Relaxed structures from a DFT study of the Σ21 (4-21)[11-2] symmetric tilt grain boundary in diamond-cubic Ge

They can include metastable forms and reference structures, such as a clean host or a free molecule. Learned potentials proposed many of the starting structures, and made any amorphous part.

One form of the boundary (Ge100), relaxed in r2SCAN:
100
Lattice="6.9525 0 0 0 10.6201 0 0 0 31.4396" pbc="T T T"
Ge 1.69 6.055 0.052
Ge 3.972 6.812 0.507
Ge 2.835 2.23 0.827
Ge 5.144 3.005 1.172
Ge 3.991 9.069 1.542
Ge 6.34 9.768 1.795
Ge 5.131 5.32 2.048
Ge 0.51 6.097 2.153
Ge 6.304 1.417 2.687
Ge 1.663 2.197 2.97
Ge 0.599 8.249 3.358
Ge 1.638 4.542 3.596
Ge 2.871 9.103 3.817
Ge 3.832 5.31 4.147
Ge 2.787 0.841 4.697
Ge 5.182 1.392 4.874
Ge 4.043 7.47 5.343
Ge 5.129 3.767 5.473
Ge 0.27 5.031 5.472
Ge 6.544 7.421 5.469
Ge 1.563 1.428 6.837
Ge 6.309 0.328 6.866
Ge 0.845 3.836 7.472
Ge 6.383 8.579 7.652
Ge 5.352 3.747 7.881
Ge 4.095 7.666 7.933
Ge 5.133 1.496 8.645
Ge 2.834 0.79 8.847
Ge 4.189 5.467 9.117
Ge 1.941 4.552 9.497
Ge 2.895 9.095 9.595
Ge 0.591 8.374 9.898
Ge 1.808 2.294 10.469
Ge 6.431 1.524 10.698
Ge 0.646 6.107 10.907
Ge 5.294 5.378 11.293
Ge 6.434 9.86 11.563
Ge 4.09 9.132 11.808
Ge 5.254 3.064 12.167
Ge 2.97 2.286 12.585
Ge 4.123 6.895 12.817
Ge 1.81 6.116 13.109
Ge 2.955 0.007 13.448
Ge 0.63 9.871 13.764
Ge 1.797 3.827 14.067
Ge 6.436 3.051 14.291
Ge 0.655 7.608 14.704
Ge 5.275 6.886 14.98
Ge 6.421 0.811 15.308
Ge 4.1 0.037 15.641
Ge 5.263 4.565 15.772
Ge 2.98 3.808 16.227
Ge 4.118 8.39 16.547
Ge 1.808 7.615 16.892
Ge 2.961 1.551 17.262
Ge 0.612 0.852 17.514
Ge 1.821 5.3 17.768
Ge 6.442 4.523 17.873
Ge 0.648 9.203 18.406
Ge 5.29 8.423 18.69
Ge 6.353 2.371 19.078
Ge 5.314 6.078 19.316
Ge 4.082 1.517 19.537
Ge 3.12 5.31 19.867
Ge 4.165 9.78 20.416
Ge 1.77 9.228 20.594
Ge 2.91 3.15 21.063
Ge 0.408 3.199 21.189
Ge 6.682 5.589 21.192
Ge 1.824 6.853 21.192
Ge 5.389 9.192 22.557
Ge 0.644 10.292 22.586
Ge 6.108 6.784 23.192
Ge 0.57 2.042 23.372
Ge 1.601 6.873 23.601
Ge 2.858 2.954 23.653
Ge 1.819 9.124 24.365
Ge 4.119 9.83 24.567
Ge 2.763 5.153 24.837
Ge 5.012 6.068 25.217
Ge 4.058 1.525 25.315
Ge 6.362 2.246 25.618
Ge 5.144 8.326 26.189
Ge 0.522 9.096 26.417
Ge 6.307 4.513 26.626
Ge 1.659 5.242 27.013
Ge 0.519 0.76 27.282
Ge 2.863 1.488 27.528
Ge 1.699 7.556 27.887
Ge 3.983 8.334 28.305
Ge 2.829 3.725 28.537
Ge 5.143 4.504 28.829
Ge 3.998 10.613 29.168
Ge 6.323 0.749 29.484
Ge 5.155 6.793 29.786
Ge 0.516 7.569 30.011
Ge 6.297 3.012 30.424
Ge 1.677 3.734 30.7
Ge 0.531 9.809 31.028
Ge 2.853 10.583 31.36

One form of the boundary (Ge96), relaxed in r2SCAN:
96
Lattice="6.9525 0 0 0 10.6201 0 0 0 29.9668" pbc="T T T"
Ge 0.089 3.78 0.372
Ge 5.888 9.805 0.716
Ge 1.252 10.567 1.007
Ge 0.107 5.971 1.464
Ge 2.455 6.706 1.634
Ge 1.259 2.249 1.885
Ge 3.571 3.038 2.135
Ge 2.433 8.997 2.461
Ge 4.713 9.805 2.883
Ge 3.591 5.238 3.262
Ge 4.726 1.54 3.67
Ge 5.918 5.939 3.678
Ge 0.091 2.24 4.043
Ge 5.855 8.269 4.457
Ge 1.265 8.98 4.573
Ge 0.164 4.375 5.275
Ge 1.338 0.65 5.389
Ge 2.457 5.253 5.492
Ge 3.518 1.641 5.793
Ge 2.258 7.569 6.3
Ge 4.55 8.319 6.563
Ge 4.731 0.046 7.101
Ge 3.65 3.784 7.093
Ge 0.251 0.117 7.442
Ge 6.119 3.864 7.568
Ge 1.002 8.505 8.244
Ge 5.693 7.643 8.629
Ge 6.741 1.844 9.031
Ge 4.572 0.769 9.43
Ge 5.655 5.374 9.443
Ge 3.358 4.485 9.591
Ge 4.6 9.119 10.265
Ge 2.229 8.444 10.377
Ge 3.332 2.352 10.791
Ge 1.034 1.687 11.137
Ge 2.185 6.093 11.145
Ge 6.847 5.354 11.605
Ge 1.044 9.952 11.944
Ge 5.729 9.12 12.385
Ge 6.826 3.152 12.698
Ge 4.52 2.349 12.943
Ge 5.701 6.828 13.199
Ge 3.355 6.095 13.354
Ge 4.541 0.06 13.843
Ge 2.218 9.932 14.116
Ge 3.343 3.895 14.447
Ge 1.042 3.132 14.866
Ge 2.213 7.604 14.943
Ge 6.864 6.841 15.356
Ge 1.064 0.815 15.699
Ge 5.701 0.053 15.99
Ge 6.845 4.649 16.447
Ge 4.498 3.915 16.617
Ge 5.694 8.371 16.868
Ge 3.381 7.583 17.119
Ge 4.519 1.623 17.444
Ge 2.239 0.815 17.866
Ge 3.362 5.382 18.245
Ge 1.035 4.681 18.662
Ge 2.226 9.08 18.654
Ge 6.862 8.38 19.027
Ge 1.097 2.351 19.44
Ge 5.687 1.64 19.556
Ge 6.788 6.245 20.258
Ge 5.614 9.97 20.372
Ge 4.496 5.367 20.475
Ge 3.434 8.979 20.776
Ge 4.695 3.051 21.284
Ge 2.402 2.301 21.547
Ge 3.302 6.836 22.077
Ge 2.222 10.574 22.084
Ge 6.701 10.503 22.426
Ge 0.834 6.756 22.551
Ge 5.951 2.115 23.227
Ge 1.26 2.977 23.612
Ge 0.212 8.776 24.014
Ge 1.298 5.246 24.426
Ge 2.381 9.851 24.413
Ge 3.595 6.135 24.574
Ge 2.353 1.501 25.248
Ge 4.724 2.176 25.36
Ge 3.62 8.268 25.775
Ge 4.768 4.527 26.128
Ge 5.919 8.933 26.12
Ge 0.105 5.266 26.588
Ge 5.909 0.668 26.927
Ge 1.223 1.5 27.369
Ge 0.127 7.468 27.681
Ge 2.432 8.271 27.926
Ge 1.251 3.792 28.183
Ge 3.598 4.525 28.337
Ge 2.412 10.56 28.827
Ge 4.734 0.689 29.1
Ge 3.61 6.725 29.431
Ge 5.911 7.488 29.849
Ge 4.739 3.016 29.927

One form of the boundary (Ge192), relaxed in r2SCAN:
192
Lattice="6.9525 10.6201 0 -6.9525 10.6201 0 0 0 29.9251" pbc="T T T"
Ge -2.171 13.505 0.146
Ge 0.147 3.671 0.34
Ge 0.155 14.246 0.406
Ge -1 9.651 0.596
Ge 5.916 9.683 0.674
Ge -5.684 10.469 0.984
Ge 1.277 10.462 1.04
Ge 0.109 5.864 1.461
Ge 0.086 16.465 1.458
Ge 2.415 17.241 1.589
Ge 1.323 2.145 1.868
Ge 2.442 6.573 1.859
Ge 1.312 12.738 1.986
Ge 3.63 13.564 2.11
Ge -3.332 13.48 2.338
Ge -4.49 8.904 2.425
Ge 2.431 8.923 2.555
Ge -2.149 9.639 2.708
Ge 4.733 9.725 2.836
Ge 3.544 15.793 3.217
Ge -3.404 15.669 3.507
Ge -1.108 5.891 3.611
Ge 4.864 12.091 3.603
Ge -2.077 11.861 3.703
Ge -1.073 16.435 3.707
Ge 0.214 2.206 4.037
Ge 0.176 12.751 4.196
Ge -1.074 8.222 4.38
Ge -1.128 18.787 4.397
Ge -5.754 8.882 4.496
Ge 1.26 8.963 4.674
Ge 0.029 4.39 5.195
Ge -5.534 11.129 5.335
Ge 0.173 14.956 5.332
Ge 2.451 15.905 5.477
Ge 1.456 11.203 5.615
Ge 2.269 5.186 5.719
Ge 3.644 12.254 5.683
Ge -3.118 11.175 5.773
Ge -4.656 7.638 6.269
Ge 2.294 7.562 6.378
Ge -2.454 8.742 6.352
Ge 4.602 8.402 6.526
Ge 3.564 14.391 7.047
Ge 4.937 10.781 7.07
Ge -2.722 12.854 7.428
Ge -0.981 4.012 7.461
Ge -6.575 10.862 7.467
Ge -0.675 14.249 7.637
Ge 2.446 3.789 7.789
Ge 1.428 10.824 8.036
Ge 1.011 19.189 8.233
Ge 1.08 8.443 8.356
Ge -1.324 8.011 8.463
Ge 0.545 2.39 8.588
Ge -1.255 18.283 8.572
Ge 3.709 11.154 9.106
Ge 0.009 12.388 9.17
Ge -1.382 5.65 9.266
Ge -1.318 15.976 9.333
Ge -2.309 11.712 9.521
Ge 3.341 15.198 9.529
Ge -3.604 15.328 9.875
Ge -2.439 9.365 10.15
Ge 4.431 9.082 10.184
Ge -4.744 8.529 10.351
Ge 2.155 8.327 10.538
Ge 3.471 13.033 10.702
Ge 1.07 1.85 11.011
Ge -3.524 13.173 11.021
Ge 2.155 16.79 11.114
Ge 1.17 12.411 11.27
Ge 2.103 6.113 11.431
Ge -0.24 5.478 11.542
Ge -0.158 16.063 11.522
Ge -5.954 10.092 11.838
Ge 1.064 10.023 11.968
Ge -1.268 9.313 12.297
Ge 5.667 9.261 12.262
Ge -0.139 3.262 12.619
Ge -0.113 13.911 12.694
Ge 4.553 13.023 12.902
Ge -2.394 13.122 13.148
Ge -1.297 17.576 13.12
Ge -1.309 7.009 13.155
Ge -3.632 6.21 13.316
Ge 3.336 6.216 13.555
Ge 4.509 10.752 13.81
Ge -2.448 10.784 13.864
Ge -4.79 10.054 14.041
Ge 2.198 9.999 14.136
Ge 3.369 14.618 14.382
Ge -3.576 14.652 14.644
Ge 1.048 3.267 14.816
Ge 1.048 13.916 14.817
Ge -4.794 7.715 14.889
Ge 2.171 7.735 15.109
Ge -0.147 17.569 15.303
Ge -0.155 6.994 15.368
Ge -5.916 11.557 15.636
Ge 1 11.589 15.559
Ge 5.684 10.771 15.946
Ge -1.277 10.779 16.003
Ge -0.086 4.775 16.42
Ge -0.109 15.377 16.424
Ge -2.415 3.999 16.551
Ge -2.442 14.667 16.821
Ge -1.323 19.095 16.83
Ge -1.312 8.502 16.949
Ge -3.63 7.676 17.073
Ge 3.332 7.76 17.301
Ge 4.49 12.336 17.388
Ge -2.431 12.317 17.517
Ge 2.149 11.601 17.67
Ge -4.733 11.515 17.799
Ge -3.544 5.447 18.179
Ge 3.404 5.572 18.47
Ge -4.864 9.149 18.566
Ge 1.108 15.349 18.574
Ge 1.073 4.805 18.67
Ge 2.077 9.379 18.665
Ge -0.214 19.034 18.999
Ge -0.176 8.489 19.159
Ge 1.074 13.018 19.343
Ge 1.128 2.453 19.359
Ge 5.754 12.358 19.458
Ge -1.26 12.278 19.636
Ge -0.029 16.85 20.157
Ge -0.173 6.284 20.295
Ge 5.534 10.111 20.297
Ge -2.451 5.335 20.44
Ge -3.644 8.986 20.645
Ge -1.456 10.037 20.578
Ge 3.118 10.065 20.736
Ge -2.269 16.054 20.682
Ge 4.656 13.602 21.231
Ge 2.454 12.498 21.315
Ge -2.294 13.678 21.341
Ge -4.602 12.838 21.488
Ge -3.564 6.849 22.009
Ge -4.937 10.459 22.032
Ge 2.722 8.386 22.391
Ge 6.575 10.378 22.429
Ge 0.981 17.228 22.423
Ge 0.675 6.991 22.6
Ge -2.446 17.452 22.751
Ge -1.428 10.416 22.999
Ge -1.011 2.051 23.195
Ge -1.08 12.798 23.318
Ge 1.324 13.229 23.425
Ge 1.255 2.958 23.534
Ge -0.545 18.851 23.55
Ge -0.009 8.853 24.132
Ge -3.709 10.087 24.068
Ge 1.382 15.591 24.229
Ge 1.318 5.264 24.296
Ge -3.341 6.042 24.492
Ge 2.309 9.528 24.483
Ge 3.604 5.913 24.838
Ge 2.439 11.876 25.112
Ge -4.431 12.159 25.146
Ge 4.744 12.711 25.314
Ge -2.155 12.913 25.501
Ge -3.471 8.207 25.665
Ge 3.524 8.067 25.984
Ge -1.07 19.39 25.973
Ge -2.155 4.45 26.076
Ge -1.17 8.829 26.232
Ge -2.103 15.127 26.394
Ge 0.158 5.177 26.485
Ge 0.24 15.762 26.505
Ge 5.954 11.148 26.801
Ge -1.064 11.217 26.931
Ge -5.667 11.979 27.225
Ge 1.268 11.927 27.259
Ge 0.139 17.978 27.582
Ge 0.113 7.33 27.657
Ge -4.553 8.217 27.864
Ge 1.297 3.664 28.082
Ge 2.394 8.119 28.11
Ge 1.309 14.231 28.117
Ge 3.632 15.03 28.278
Ge -3.336 15.024 28.518
Ge -4.509 10.488 28.773
Ge 2.448 10.457 28.826
Ge 4.79 11.186 29.003
Ge -2.198 11.241 29.099
Ge -3.369 6.622 29.344
Ge 3.576 6.588 29.606
Ge -1.048 7.325 29.78
Ge -1.048 17.973 29.779
Ge 4.794 13.525 29.851

One form of the boundary (Ge100), relaxed in r2SCAN:
100
Lattice="6.9525 0 0 0 10.6201 0 0 0 31.3823" pbc="T T T"
Ge 2.923 3.748 0.208
Ge 5.241 4.521 0.464
Ge 4.051 0.017 0.82
Ge 6.383 0.755 1.125
Ge 5.233 6.81 1.414
Ge 0.592 7.582 1.667
Ge 6.382 3.034 2.069
Ge 1.757 3.762 2.36
Ge 0.593 9.82 2.683
Ge 2.911 10.606 3.004
Ge 1.765 6.075 3.162
Ge 4.055 6.833 3.569
Ge 2.917 2.248 3.91
Ge 5.216 3.051 4.265
Ge 4.052 9.08 4.597
Ge 6.377 9.773 4.881
Ge 5.217 5.39 5.151
Ge 0.614 6.107 5.281
Ge 6.377 1.435 5.744
Ge 1.739 2.195 6.04
Ge 0.627 8.255 6.472
Ge 1.76 4.519 6.695
Ge 2.902 9.133 6.828
Ge 3.952 5.395 7.282
Ge 2.863 0.814 7.733
Ge 5.245 1.433 7.913
Ge 5.314 3.824 8.549
Ge 3.18 7.425 8.649
Ge 0.526 4.878 8.71
Ge 0.659 7.328 8.842
Ge 6.3 0.315 9.898
Ge 1.631 1.202 9.882
Ge 1.839 3.634 10.301
Ge 4.325 3.688 10.697
Ge 6.417 8.539 10.681
Ge 4.121 7.645 10.998
Ge 5.09 1.556 11.631
Ge 2.844 0.692 11.951
Ge 4.011 5.49 12.246
Ge 1.749 4.533 12.587
Ge 2.894 9.028 12.69
Ge 0.548 8.364 12.957
Ge 1.767 2.264 13.518
Ge 6.367 1.565 13.714
Ge 0.495 6.105 13.979
Ge 5.181 5.361 14.374
Ge 6.381 9.878 14.594
Ge 4.054 9.101 14.893
Ge 5.177 3.05 15.233
Ge 2.899 2.254 15.642
Ge 4.03 6.872 15.899
Ge 1.712 6.099 16.155
Ge 2.902 10.603 16.511
Ge 0.57 9.865 16.816
Ge 1.719 3.81 17.106
Ge 6.361 3.038 17.358
Ge 0.571 7.586 17.76
Ge 5.195 6.858 18.051
Ge 6.359 0.8 18.374
Ge 4.042 0.014 18.695
Ge 5.188 4.545 18.854
Ge 2.897 3.788 19.26
Ge 4.035 8.372 19.601
Ge 1.737 7.569 19.956
Ge 2.9 1.54 20.288
Ge 0.575 0.847 20.572
Ge 1.736 5.23 20.842
Ge 6.339 4.513 20.972
Ge 0.576 9.185 21.435
Ge 5.213 8.425 21.731
Ge 6.326 2.365 22.163
Ge 5.192 6.102 22.386
Ge 4.051 1.487 22.519
Ge 3 5.225 22.974
Ge 4.09 9.806 23.424
Ge 1.708 9.187 23.604
Ge 1.638 6.796 24.24
Ge 3.773 3.195 24.34
Ge 6.426 5.742 24.402
Ge 6.293 3.292 24.533
Ge 5.321 9.418 25.573
Ge 0.653 10.305 25.59
Ge 5.114 6.986 25.993
Ge 0.536 2.081 26.373
Ge 2.627 6.932 26.388
Ge 2.831 2.975 26.689
Ge 1.862 9.064 27.322
Ge 4.109 9.929 27.642
Ge 2.941 5.13 27.937
Ge 5.204 6.087 28.279
Ge 4.058 1.592 28.381
Ge 6.404 2.257 28.648
Ge 5.185 8.356 29.209
Ge 0.586 9.055 29.405
Ge 6.458 4.515 29.67
Ge 1.772 5.259 30.066
Ge 0.571 0.742 30.285
Ge 2.899 1.519 30.584
Ge 1.775 7.57 30.925
Ge 4.054 8.366 31.334

The cleaved cell (Ge100), relaxed in r2SCAN:
100
Lattice="6.9525 0 0 0 10.6201 0 0 0 44.4396" pbc="T T F"
Ge 1.692 1.522 6.761
Ge 5.046 3.791 7.324
Ge 6.78 0.168 7.577
Ge 0.466 3.529 7.793
Ge 3.902 7.607 7.889
Ge 6.125 8.587 8.353
Ge 5.148 1.636 8.635
Ge 2.821 0.82 8.943
Ge 4.207 5.384 9.091
Ge 1.873 4.583 9.518
Ge 3.036 9.13 9.772
Ge 0.709 8.328 10.246
Ge 1.797 2.323 10.579
Ge 6.423 1.53 10.797
Ge 0.64 6.026 11.105
Ge 5.247 5.33 11.335
Ge 6.453 9.898 11.778
Ge 4.112 9.146 12.011
Ge 5.262 3.066 12.306
Ge 2.973 2.302 12.715
Ge 4.123 6.857 12.913
Ge 1.816 6.079 13.285
Ge 2.977 0.034 13.626
Ge 0.658 9.902 13.963
Ge 1.813 3.807 14.243
Ge 6.449 3.039 14.439
Ge 0.657 7.606 14.846
Ge 5.274 6.877 15.093
Ge 6.435 0.825 15.499
Ge 4.115 0.053 15.816
Ge 5.276 4.564 15.916
Ge 3.001 3.799 16.396
Ge 4.121 8.385 16.677
Ge 1.812 7.618 17.039
Ge 2.98 1.553 17.444
Ge 0.635 0.861 17.692
Ge 1.832 5.301 17.918
Ge 6.457 4.518 18.02
Ge 0.66 9.203 18.564
Ge 5.299 8.42 18.827
Ge 6.366 2.373 19.242
Ge 5.328 6.078 19.46
Ge 4.1 1.512 19.71
Ge 3.135 5.313 20.016
Ge 4.178 9.769 20.567
Ge 1.783 9.222 20.753
Ge 2.928 3.157 21.219
Ge 0.425 3.202 21.341
Ge 6.694 5.59 21.343
Ge 1.836 6.848 21.346
Ge 5.401 9.189 22.71
Ge 0.657 10.285 22.748
Ge 6.115 6.787 23.342
Ge 0.589 2.037 23.514
Ge 2.872 2.952 23.801
Ge 1.611 6.865 23.755
Ge 1.833 9.113 24.53
Ge 4.131 9.827 24.724
Ge 2.776 5.147 24.993
Ge 5.021 6.069 25.366
Ge 4.074 1.528 25.456
Ge 6.378 2.248 25.748
Ge 5.155 8.325 26.351
Ge 0.535 9.083 26.587
Ge 6.33 4.514 26.758
Ge 1.673 5.245 27.174
Ge 0.532 0.763 27.411
Ge 2.87 1.494 27.662
Ge 1.712 7.549 28.074
Ge 3.994 8.344 28.474
Ge 2.846 3.723 28.691
Ge 5.162 4.505 28.949
Ge 3.996 0.021 29.313
Ge 6.331 0.75 29.601
Ge 5.176 6.776 29.928
Ge 0.53 7.55 30.213
Ge 6.33 3.014 30.529
Ge 1.703 3.732 30.867
Ge 0.535 9.828 31.155
Ge 2.845 10.608 31.505
Ge 1.702 6.029 31.717
Ge 3.996 6.801 32.082
Ge 2.835 2.244 32.479
Ge 5.169 3.009 32.7
Ge 3.976 9.065 33.067
Ge 6.315 9.772 33.333
Ge 5.146 5.28 33.624
Ge 0.527 6.052 33.855
Ge 6.383 1.443 34.228
Ge 1.758 2.234 34.708
Ge 0.601 8.317 34.907
Ge 2.937 9.119 35.32
Ge 1.548 4.557 35.502
Ge 3.879 5.383 35.787
Ge 4.845 1.701 36.118
Ge 2.629 0.695 36.57
Ge 6.147 7.276 36.639
Ge 5.504 3.913 36.864
Ge 3.774 7.537 37.099
Ge 0.414 5.271 37.679

The cleaved cell (Ge100, net moment 0.3 μB), relaxed in r2SCAN with forces of up to 0.24 eV/Å left:
100
Lattice="6.9525 0 0 0 10.6201 0 0 0 44.4396" pbc="T T F"
Ge 1.077 0.97 6.881
Ge 4.976 3.481 7.112
Ge 0.419 3.314 7.537
Ge 6.431 9.342 7.713
Ge 5.465 1.185 8.427
Ge 4.622 7.757 8.605
Ge 2.852 0.808 8.701
Ge 4.199 5.238 8.849
Ge 1.785 4.544 9.259
Ge 2.894 9.152 9.682
Ge 0.48 8.434 9.931
Ge 1.853 2.319 10.391
Ge 6.471 1.522 10.654
Ge 0.59 6.087 10.802
Ge 5.228 5.325 11.14
Ge 6.445 9.907 11.647
Ge 4.088 9.183 11.878
Ge 5.272 3.052 12.107
Ge 2.974 2.311 12.536
Ge 4.103 6.869 12.712
Ge 1.765 6.118 13.019
Ge 2.95 0.054 13.481
Ge 0.628 9.906 13.812
Ge 1.799 3.84 14.017
Ge 6.431 3.066 14.249
Ge 0.641 7.603 14.653
Ge 5.244 6.886 14.899
Ge 6.419 0.845 15.326
Ge 4.091 0.079 15.655
Ge 5.259 4.578 15.729
Ge 2.966 3.83 16.191
Ge 4.106 8.4 16.491
Ge 1.788 7.63 16.847
Ge 2.955 1.582 17.263
Ge 0.605 0.887 17.517
Ge 1.814 5.319 17.735
Ge 6.429 4.541 17.838
Ge 0.641 9.22 18.375
Ge 5.275 8.44 18.643
Ge 6.346 2.398 19.067
Ge 5.306 6.099 19.281
Ge 4.073 1.543 19.529
Ge 3.11 5.334 19.837
Ge 4.158 9.794 20.382
Ge 1.762 9.245 20.568
Ge 2.908 3.182 21.042
Ge 0.405 3.23 21.16
Ge 6.668 5.617 21.164
Ge 1.814 6.872 21.167
Ge 5.381 9.217 22.53
Ge 0.639 10.307 22.568
Ge 6.094 6.814 23.163
Ge 0.575 2.062 23.326
Ge 2.856 2.979 23.621
Ge 1.59 6.888 23.578
Ge 1.816 9.135 24.353
Ge 4.114 9.85 24.549
Ge 2.754 5.172 24.818
Ge 5.002 6.094 25.186
Ge 4.061 1.557 25.27
Ge 6.366 2.275 25.553
Ge 5.142 8.348 26.176
Ge 0.522 9.105 26.415
Ge 6.306 4.534 26.573
Ge 1.648 5.266 26.999
Ge 0.525 0.797 27.21
Ge 2.858 1.528 27.474
Ge 1.7 7.568 27.906
Ge 3.984 8.362 28.303
Ge 2.814 3.752 28.526
Ge 5.139 4.513 28.763
Ge 3.998 0.053 29.109
Ge 6.325 0.794 29.392
Ge 5.173 6.778 29.743
Ge 0.523 7.565 30.051
Ge 6.285 3.038 30.367
Ge 1.653 3.761 30.706
Ge 0.551 9.873 30.917
Ge 2.851 0.029 31.292
Ge 1.682 6.059 31.593
Ge 4.007 6.785 31.898
Ge 2.798 2.277 32.303
Ge 5.117 3.055 32.542
Ge 4.045 9.074 32.77
Ge 6.338 9.872 33.075
Ge 5.131 5.311 33.514
Ge 0.512 6.058 33.755
Ge 6.221 1.496 34.082
Ge 1.605 2.273 34.493
Ge 0.596 8.406 34.657
Ge 3.013 8.928 34.98
Ge 1.589 4.586 35.416
Ge 3.94 5.316 35.716
Ge 2.691 0.541 35.928
Ge 5.227 1.275 36.387
Ge 5.589 3.796 36.736
Ge 6.334 7.677 36.808
Ge 3.81 7.539 36.921
Ge 0.224 10.081 36.997
Ge 0.434 5.292 37.559
